Relaxed structures: P-3m1 MgCl2(0001) on P-3m1 BaMg2Sb2(0001)

7 cells of MgCl2(0001) on 4 of BaMg2Sb2(0001), with [1-540] along [11-20]; the film is strained by −0.1% and −0.1% in the plane and −0.2% along its normal. The learned potential PET-MAD placed the film on the substrate, for up to three pairs of terminations. DFT then relaxed up to 6 Å on each side of the interface, with the rest of the substrate held and the rest of the film rigid, and the same atoms of each slab alone.

The interface (12 Ba, 56 Cl, 52 Mg and 24 Sb atoms), relaxed in r2SCAN+rVV10:
144
Lattice="9.5518 0 0 -4.7759 8.2721 0 0 0 60.48" pbc="T T F"
Mg 2.383 1.381 7.643
Mg 7.159 1.381 7.643
Mg -0.004 5.517 7.643
Mg 4.771 5.517 7.643
Sb -0.002 2.758 8.176
Sb 4.774 2.758 8.176
Sb -2.39 6.894 8.176
Sb 2.386 6.894 8.176
Ba 0.001 0.003 10.481
Ba 4.777 0.003 10.481
Ba -2.387 4.139 10.481
Ba 2.389 4.139 10.481
Sb 2.388 1.379 12.663
Sb 7.164 1.379 12.663
Sb 0 5.515 12.663
Sb 4.776 5.515 12.663
Mg 0 2.757 13.541
Mg 4.776 2.757 13.541
Mg -2.388 6.893 13.541
Mg 2.388 6.893 13.541
Mg 2.388 1.379 15.559
Mg 7.164 1.379 15.559
Mg 0 5.515 15.559
Mg 4.776 5.515 15.559
Sb 0 2.757 16.437
Sb 4.776 2.757 16.437
Sb -2.388 6.893 16.437
Sb 2.388 6.893 16.437
Ba 0 0 18.624
Ba 4.776 0 18.624
Ba -2.388 4.136 18.624
Ba 2.388 4.136 18.624
Sb 2.388 1.379 20.812
Sb 7.164 1.379 20.812
Sb 0 5.515 20.812
Sb 4.776 5.515 20.812
Mg 0 2.757 21.69
Mg 4.776 2.757 21.69
Mg -2.388 6.893 21.69
Mg 2.388 6.893 21.69
Mg 2.388 1.379 23.708
Mg 7.164 1.379 23.708
Mg 0 5.515 23.708
Mg 4.776 5.515 23.708
Sb 0 2.757 24.586
Sb 4.776 2.757 24.586
Sb -2.388 6.893 24.586
Sb 2.388 6.893 24.586
Ba 0 0 26.754
Ba -2.384 4.135 26.752
Ba 2.386 4.14 26.752
Ba -0.004 8.269 26.752
Sb 2.379 1.388 29.005
Sb 7.156 1.374 29.01
Sb -0.007 5.516 29.023
Sb 4.783 5.515 29.012
Mg -0.014 2.749 29.595
Mg 4.771 2.758 29.556
Mg -2.392 6.911 29.596
Mg 2.397 6.888 29.578
Cl 5.577 0.745 32.781
Cl -0.519 1.973 32.753
Cl 2.864 3.138 32.776
Cl 6.287 4.304 32.77
Cl 3.501 6.685 32.768
Cl -2.589 7.808 32.757
Cl 0.139 5.488 32.86
Mg 3.549 1.156 34.132
Mg 6.95 2.339 34.122
Mg 4.228 4.698 34.128
Mg -4.645 8.244 34.111
Mg 0.83 3.529 34.191
Mg -1.91 5.863 34.19
Mg 1.483 7.068 34.205
Cl 7.654 0.388 35.505
Cl 1.502 1.527 35.499
Cl 4.91 2.732 35.508
Cl -1.239 3.885 35.542
Cl 5.574 6.281 35.502
Cl 2.207 5.095 35.551
Cl -0.571 7.474 35.551
Cl 5.596 0.759 38.612
Cl -0.545 1.941 38.612
Cl 2.867 3.123 38.612
Cl 6.278 4.304 38.612
Cl 0.137 5.486 38.612
Cl 3.549 6.668 38.612
Cl -2.592 7.85 38.612
Mg 3.549 1.154 39.979
Mg 6.96 2.335 39.979
Mg 0.82 3.517 39.979
Mg 4.231 4.699 39.979
Mg -1.91 5.881 39.979
Mg 1.502 7.062 39.979
Mg -4.639 8.244 39.979
Cl 7.641 0.366 41.346
Cl 1.501 1.547 41.346
Cl 4.912 2.729 41.346
Cl -1.228 3.911 41.346
Cl 2.183 5.093 41.346
Cl 5.595 6.274 41.346
Cl -0.546 7.456 41.346
Cl 5.596 0.759 44.443
Cl -0.545 1.941 44.443
Cl 2.867 3.123 44.443
Cl 6.278 4.304 44.443
Cl 0.137 5.486 44.443
Cl 3.549 6.668 44.443
Cl -2.592 7.85 44.443
Mg 3.549 1.154 45.81
Mg 6.96 2.335 45.81
Mg 0.82 3.517 45.81
Mg 4.231 4.699 45.81
Mg -1.91 5.881 45.81
Mg 1.502 7.062 45.81
Mg -4.639 8.244 45.81
Cl 7.641 0.366 47.177
Cl 1.501 1.547 47.177
Cl 4.912 2.729 47.177
Cl -1.228 3.911 47.177
Cl 2.183 5.093 47.177
Cl 5.595 6.274 47.177
Cl -0.546 7.456 47.177
Cl 5.595 0.758 50.243
Cl -0.545 1.94 50.243
Cl 2.866 3.121 50.243
Cl 6.277 4.303 50.243
Cl 0.137 5.485 50.243
Cl 3.548 6.667 50.243
Cl -2.592 7.848 50.243
Mg 3.546 1.153 51.608
Mg 6.958 2.335 51.608
Mg 0.818 3.516 51.608
Mg 4.229 4.698 51.608
Mg -1.912 5.88 51.608
Mg 1.5 7.061 51.608
Mg -4.641 8.243 51.608
Cl 7.641 0.364 52.984
Cl 1.5 1.546 52.984
Cl 4.912 2.727 52.984
Cl -1.229 3.909 52.984
Cl 2.183 5.091 52.984
Cl 5.594 6.273 52.984
Cl -0.546 7.454 52.984

The strained slab of P-3m1 MgCl2(0001) alone (56 Cl and 28 Mg atoms), relaxed in r2SCAN+rVV10:
84
Lattice="9.5518 0 0 -4.7759 8.2721 0 0 0 33.6" pbc="T T F"
Cl 5.607 0.754 6.703
Cl -0.534 1.937 6.704
Cl 2.877 3.118 6.704
Cl 6.29 4.299 6.705
Cl 0.148 5.481 6.703
Cl 3.559 6.662 6.705
Cl -2.581 7.843 6.704
Mg 3.56 1.15 8.08
Mg 6.97 2.332 8.08
Mg 0.831 3.514 8.08
Mg 4.242 4.696 8.081
Mg -1.898 5.878 8.081
Mg 1.513 7.059 8.081
Mg -4.627 8.241 8.081
Cl 7.655 0.361 9.447
Cl 1.515 1.544 9.447
Cl 4.924 2.724 9.447
Cl -1.215 3.906 9.446
Cl 2.197 5.089 9.449
Cl 5.608 6.27 9.447
Cl -0.533 7.452 9.447
Cl 5.613 0.753 12.526
Cl -0.527 1.934 12.526
Cl 2.884 3.116 12.526
Cl 6.295 4.298 12.526
Cl 0.155 5.479 12.526
Cl 3.567 6.661 12.526
Cl -2.574 7.843 12.526
Mg 3.566 1.147 13.893
Mg 6.978 2.329 13.893
Mg 0.837 3.51 13.893
Mg 4.248 4.692 13.893
Mg -1.892 5.874 13.893
Mg 1.519 7.056 13.893
Mg -4.621 8.237 13.893
Cl 7.659 0.359 15.26
Cl 1.518 1.541 15.26
Cl 4.93 2.722 15.26
Cl -1.211 3.904 15.26
Cl 2.201 5.086 15.26
Cl 5.612 6.268 15.26
Cl -0.528 7.449 15.26
Cl 5.613 0.753 18.357
Cl -0.527 1.934 18.357
Cl 2.884 3.116 18.357
Cl 6.295 4.298 18.357
Cl 0.155 5.479 18.357
Cl 3.567 6.661 18.357
Cl -2.574 7.843 18.357
Mg 3.566 1.147 19.724
Mg 6.978 2.329 19.724
Mg 0.837 3.51 19.724
Mg 4.248 4.692 19.724
Mg -1.892 5.874 19.724
Mg 1.519 7.056 19.724
Mg -4.621 8.237 19.724
Cl 7.659 0.359 21.091
Cl 1.518 1.541 21.091
Cl 4.93 2.722 21.091
Cl -1.211 3.904 21.091
Cl 2.201 5.086 21.091
Cl 5.612 6.268 21.091
Cl -0.528 7.449 21.091
Cl 5.613 0.751 24.157
Cl -0.528 1.933 24.157
Cl 2.884 3.115 24.157
Cl 6.295 4.296 24.157
Cl 0.155 5.478 24.157
Cl 3.566 6.66 24.157
Cl -2.575 7.842 24.157
Mg 3.564 1.146 25.522
Mg 6.976 2.328 25.522
Mg 0.835 3.51 25.522
Mg 4.246 4.691 25.522
Mg -1.894 5.873 25.522
Mg 1.517 7.055 25.522
Mg -4.623 8.237 25.522
Cl 7.659 0.357 26.897
Cl 1.518 1.539 26.897
Cl 4.929 2.721 26.897
Cl -1.211 3.903 26.897
Cl 2.2 5.084 26.897
Cl 5.612 6.266 26.897
Cl -0.529 7.448 26.897
